Relaxed structures: Fm-3m ZrN(100) on Pnma NiSi(001)

10 cells of ZrN(100) on 6 of NiSi(001), with [021] along [010]; the film is strained by −0.2% and −2.5% in the plane and +0.6% along its normal. The learned potential PET-MAD placed the film on the substrate, for up to three pairs of terminations. DFT then relaxed up to 6 Å on each side of the interface, with the rest of the substrate held and the rest of the film rigid, and the same atoms of each slab alone.

The interface (60 N, 60 Ni, 60 Si and 60 Zr atoms), relaxed in r2SCAN+rVV10:
240
Lattice="9.9855 0 0 0 10.218 0 0 0 40.32" pbc="T T F"
Si 2.498 0.936 7.003
Si 5.826 0.936 7.003
Si 9.155 0.936 7.003
Si 2.498 6.045 7.003
Si 5.826 6.045 7.003
Si 9.155 6.045 7.003
Ni 0.832 2.421 7.42
Ni 4.16 2.421 7.42
Ni 7.489 2.421 7.42
Ni 0.832 7.53 7.42
Ni 4.16 7.53 7.42
Ni 7.489 7.53 7.42
Ni 0.833 5.022 8.082
Ni 4.161 5.022 8.082
Ni 7.49 5.022 8.082
Ni 0.833 10.131 8.082
Ni 4.161 10.131 8.082
Ni 7.49 10.131 8.082
Si 2.496 3.463 8.557
Si 5.825 3.463 8.557
Si 9.153 3.463 8.557
Si 2.496 8.572 8.557
Si 5.825 8.572 8.557
Si 9.153 8.572 8.557
Si 0.832 1.612 9.575
Si 4.161 1.612 9.575
Si 7.489 1.612 9.575
Si 0.832 6.721 9.575
Si 4.161 6.721 9.575
Si 7.489 6.721 9.575
Ni 2.496 0.024 10.13
Ni 5.825 0.024 10.13
Ni 9.153 0.024 10.13
Ni 2.496 5.133 10.13
Ni 5.825 5.133 10.13
Ni 9.153 5.133 10.13
Ni 2.496 2.599 10.79
Ni 5.825 2.599 10.79
Ni 9.153 2.599 10.79
Ni 2.496 7.708 10.79
Ni 5.825 7.708 10.79
Ni 9.153 7.708 10.79
Si 0.833 4.193 11.387
Si 4.161 4.193 11.387
Si 7.49 4.193 11.387
Si 0.833 9.302 11.387
Si 4.161 9.302 11.387
Si 7.49 9.302 11.387
Si 2.496 0.914 12.302
Si 5.825 0.914 12.302
Si 9.153 0.914 12.302
Si 2.496 6.023 12.302
Si 5.825 6.023 12.302
Si 9.153 6.023 12.302
Ni 0.832 2.513 12.89
Ni 4.161 2.513 12.89
Ni 7.489 2.513 12.89
Ni 0.832 7.622 12.89
Ni 4.161 7.622 12.89
Ni 7.489 7.622 12.89
Ni 0.832 5.068 13.573
Ni 4.161 5.068 13.573
Ni 7.489 5.068 13.573
Ni 0.832 10.177 13.573
Ni 4.161 10.177 13.573
Ni 7.489 10.177 13.573
Si 2.496 3.469 14.161
Si 5.825 3.469 14.161
Si 9.153 3.469 14.161
Si 2.496 8.578 14.161
Si 5.825 8.578 14.161
Si 9.153 8.578 14.161
Si 0.824 1.649 15.112
Si 4.157 1.615 15.117
Si 7.513 1.614 15.06
Si 0.844 6.734 15.095
Si 7.473 6.733 15.128
Si 4.168 6.752 15.083
Ni 5.808 5.167 15.644
Ni 2.446 0.041 15.672
Ni 9.186 0.037 15.653
Ni 2.526 5.13 15.731
Ni 9.164 5.149 15.679
Ni 5.853 10.205 15.692
Ni 5.883 2.519 16.272
Ni 9.094 2.647 16.339
Ni 2.504 7.702 16.349
Ni 2.497 2.574 16.376
Ni 9.182 7.644 16.367
Ni 5.782 7.683 16.398
Si 4.25 4.088 16.892
Si 7.446 4.227 16.89
Si 7.562 9.216 16.939
Si 4.108 9.319 16.936
Si 0.81 4.209 16.967
Si 0.829 9.235 16.974
Si 5.979 0.727 17.932
Si 9.031 1.07 17.876
Si 2.592 5.999 17.874
Si 2.388 0.937 17.994
Si 9.268 6.079 18.099
Si 5.529 6.273 18.235
Ni 4.412 2.331 18.3
Ni 0.772 2.526 18.402
Ni 7.15 2.564 18.47
Ni 7.556 7.56 18.496
Ni 3.838 7.777 18.641
Ni 1.123 7.619 18.681
Ni 7.329 5.116 18.962
Ni 7.753 10.034 19.142
Ni 0.552 10.148 19.054
Ni 4.14 10.197 19.054
Si 8.98 3.647 19.238
Ni 1.038 4.993 19.172
Si 2.733 3.339 19.288
Si 5.318 4.07 19.288
Si 5.856 8.745 19.326
Si 9.293 8.352 19.808
Ni 3.526 5.585 19.889
Si 2.361 9.19 19.918
Zr 6.439 2.007 21.16
Zr 8.355 6.003 21.348
Zr 4.446 8.124 21.543
Zr 3.443 1.097 21.563
Zr 1.413 6.977 21.598
Zr 0.337 0.073 21.729
N 9.379 8.121 21.693
Zr 7.289 9.137 21.706
Zr 9.383 3.029 21.847
Zr 2.388 4.012 21.808
Zr 5.455 5.009 21.788
N 0.382 5.066 21.838
N 3.419 6.084 21.832
N 2.37 9.128 21.782
N 5.417 0.073 21.917
N 8.35 1.042 21.889
N 1.372 1.974 21.942
N 4.476 2.944 21.942
N 6.429 7.025 21.904
N 7.385 3.96 21.954
N 3.395 0.958 24.014
N 8.393 6.067 24.039
N 1.399 7.097 23.969
N 4.399 8.118 23.994
Zr 2.394 9.13 24.046
N 7.387 9.141 24.023
N 0.391 10.15 24.012
Zr 8.355 0.964 24.112
Zr 1.403 1.964 24.136
Zr 4.429 2.979 24.105
N 9.389 3.013 24.089
N 2.418 4.023 24.074
Zr 7.401 4.03 24.112
N 5.393 5.04 24.074
Zr 0.394 5.078 24.118
Zr 3.408 6.094 24.083
Zr 6.41 7.09 24.092
Zr 9.381 8.099 24.062
Zr 5.387 10.172 24.067
N 6.396 1.987 24.157
Zr 3.4 0.96 26.4
N 8.392 0.96 26.4
N 1.402 1.982 26.4
Zr 6.395 1.982 26.4
N 4.398 3.004 26.4
Zr 9.391 3.004 26.4
Zr 2.401 4.026 26.4
N 7.394 4.026 26.4
N 0.404 5.047 26.4
Zr 5.397 5.047 26.4
N 3.4 6.069 26.4
Zr 8.392 6.069 26.4
Zr 1.402 7.091 26.4
N 6.395 7.091 26.4
Zr 4.398 8.113 26.4
N 9.391 8.113 26.4
N 2.401 9.134 26.4
Zr 7.394 9.134 26.4
Zr 0.404 10.156 26.4
N 5.397 10.156 26.4
N 3.4 0.96 28.705
Zr 8.392 0.96 28.705
Zr 1.402 1.982 28.705
N 6.395 1.982 28.705
Zr 4.398 3.004 28.705
N 9.391 3.004 28.705
N 2.401 4.026 28.705
Zr 7.394 4.026 28.705
Zr 0.404 5.047 28.705
N 5.397 5.047 28.705
Zr 3.4 6.069 28.705
N 8.392 6.069 28.705
N 1.402 7.091 28.705
Zr 6.395 7.091 28.705
N 4.398 8.113 28.705
Zr 9.391 8.113 28.705
Zr 2.401 9.134 28.705
N 7.394 9.134 28.705
N 0.404 10.156 28.705
Zr 5.397 10.156 28.705
Zr 3.399 0.959 30.991
N 8.393 0.96 31.023
N 1.404 1.982 31.023
Zr 6.394 1.981 30.991
N 4.399 3.003 31.023
Zr 9.39 3.003 30.991
Zr 2.4 4.025 30.991
N 7.395 4.025 31.023
N 0.405 5.047 31.023
Zr 5.396 5.046 30.991
N 3.401 6.069 31.023
Zr 8.392 6.068 30.991
Zr 1.402 7.09 30.991
N 6.396 7.091 31.023
Zr 4.397 8.112 30.991
N 9.392 8.113 31.023
N 2.402 9.134 31.023
Zr 7.393 9.134 30.991
Zr 0.403 10.155 30.991
N 5.398 10.156 31.023
Zr 8.393 0.961 33.187
Zr 1.404 1.983 33.187
Zr 4.399 3.005 33.187
Zr 7.395 4.027 33.187
Zr 0.405 5.049 33.187
Zr 3.401 6.07 33.187
Zr 6.396 7.092 33.187
Zr 9.392 8.114 33.187
Zr 2.402 9.136 33.187
Zr 5.398 10.158 33.187
N 3.403 0.962 33.402
N 6.398 1.984 33.402
N 9.394 3.006 33.402
N 2.404 4.028 33.402
N 5.4 5.05 33.402
N 8.395 6.071 33.402
N 1.405 7.093 33.402
N 4.401 8.115 33.402
N 7.397 9.137 33.402
N 0.407 10.159 33.402

The strained slab of Fm-3m ZrN(100) alone (60 N and 60 Zr atoms), relaxed in r2SCAN+rVV10:
120
Lattice="9.9855 0 0 0 10.218 0 0 0 25.6" pbc="T T F"
N 8.427 0.899 6.989
N 1.437 1.921 6.989
N 4.433 2.943 6.989
N 7.429 3.965 6.989
N 0.439 4.986 6.989
N 3.434 6.008 6.989
N 6.43 7.03 6.989
N 9.426 8.052 6.989
N 2.436 9.073 6.989
N 5.432 10.095 6.989
Zr 3.434 0.899 7.167
Zr 6.43 1.921 7.167
Zr 9.426 2.943 7.167
Zr 2.436 3.965 7.167
Zr 5.432 4.986 7.167
Zr 8.427 6.008 7.167
Zr 1.437 7.03 7.167
Zr 4.433 8.052 7.167
Zr 7.429 9.073 7.167
Zr 0.439 10.095 7.167
N 3.434 0.899 9.345
N 6.43 1.921 9.345
N 9.426 2.943 9.345
N 2.436 3.965 9.345
N 5.432 4.986 9.345
N 8.427 6.008 9.345
N 1.437 7.03 9.345
N 4.433 8.052 9.345
N 7.429 9.073 9.345
N 0.439 10.095 9.345
Zr 8.427 0.899 9.368
Zr 1.437 1.921 9.368
Zr 4.433 2.943 9.368
Zr 7.429 3.965 9.368
Zr 0.439 4.986 9.368
Zr 3.434 6.008 9.368
Zr 6.43 7.03 9.368
Zr 9.426 8.052 9.368
Zr 2.436 9.073 9.368
Zr 5.432 10.095 9.368
Zr 3.434 0.899 11.648
N 8.427 0.899 11.648
N 1.437 1.921 11.648
Zr 6.43 1.921 11.648
N 4.433 2.943 11.648
Zr 9.426 2.943 11.648
Zr 2.436 3.965 11.648
N 7.429 3.965 11.648
N 0.439 4.986 11.648
Zr 5.432 4.986 11.648
N 3.434 6.008 11.648
Zr 8.427 6.008 11.648
Zr 1.437 7.03 11.648
N 6.43 7.03 11.648
Zr 4.433 8.052 11.648
N 9.426 8.052 11.648
N 2.436 9.073 11.648
Zr 7.429 9.073 11.648
Zr 0.439 10.095 11.648
N 5.432 10.095 11.648
N 3.434 0.899 13.953
Zr 8.427 0.899 13.953
Zr 1.437 1.921 13.953
N 6.43 1.921 13.953
Zr 4.433 2.943 13.953
N 9.426 2.943 13.953
N 2.436 3.965 13.953
Zr 7.429 3.965 13.953
Zr 0.439 4.986 13.953
N 5.432 4.986 13.953
Zr 3.434 6.008 13.953
N 8.427 6.008 13.953
N 1.437 7.03 13.953
Zr 6.43 7.03 13.953
N 4.433 8.052 13.953
Zr 9.426 8.052 13.953
Zr 2.436 9.073 13.953
N 7.429 9.073 13.953
N 0.439 10.095 13.953
Zr 5.432 10.095 13.953
Zr 3.434 0.898 16.239
Zr 6.429 1.92 16.239
Zr 9.425 2.942 16.239
Zr 2.435 3.964 16.239
Zr 5.431 4.986 16.239
Zr 8.427 6.007 16.239
Zr 1.437 7.029 16.239
Zr 4.432 8.051 16.239
Zr 7.428 9.073 16.239
Zr 0.438 10.095 16.239
N 8.428 0.899 16.271
N 1.439 1.921 16.271
N 4.434 2.942 16.271
N 7.43 3.964 16.271
N 0.44 4.986 16.271
N 3.436 6.008 16.271
N 6.431 7.03 16.271
N 9.427 8.052 16.271
N 2.437 9.073 16.271
N 5.433 10.095 16.271
Zr 8.428 0.9 18.435
Zr 1.439 1.922 18.435
Zr 4.434 2.944 18.435
Zr 7.43 3.966 18.435
Zr 0.44 4.988 18.435
Zr 3.436 6.009 18.435
Zr 6.431 7.031 18.435
Zr 9.427 8.053 18.435
Zr 2.437 9.075 18.435
Zr 5.433 10.097 18.435
N 3.438 0.901 18.65
N 6.433 1.923 18.65
N 9.429 2.945 18.65
N 2.439 3.967 18.65
N 5.435 4.989 18.65
N 8.43 6.01 18.65
N 1.44 7.032 18.65
N 4.436 8.054 18.65
N 7.432 9.076 18.65
N 0.442 10.098 18.65
